Relaxed crystal structures

Cs2Au2Bi (P-3m1), relaxed in r2SCAN:
{"group": "P-3m1", "cell": {"a": 6.753, "c": 10.237}, "sites": [["Cs", "2c", 0, 0, 0.1761], ["Cs", "2d", "1/3", "2/3", 0.6519], ["Au", "3e", 0.5, 0, 0], ["Au", "1b", 0, 0, 0.5], ["Bi", "2d", "1/3", "2/3", 0.191]]}

Cs2Au2Bi (C2/c), relaxed in r2SCAN:
{"group": "C2/c", "cell": {"a": 22.187, "b": 7.044, "c": 11.694, "beta": 117.16}, "sites": [["Cs", "8f", 0.0813, 0.2328, 0.0202], ["Cs", "8f", 0.1581, 0.2594, 0.4159], ["Au", "4c", 0.25, 0.25, 0], ["Au", "4e", 0, 0.0889, 0.25], ["Au", "8f", 0.25, 0.0009, 0.7502], ["Bi", "8f", 0.1531, 0.2511, 0.7465]]}
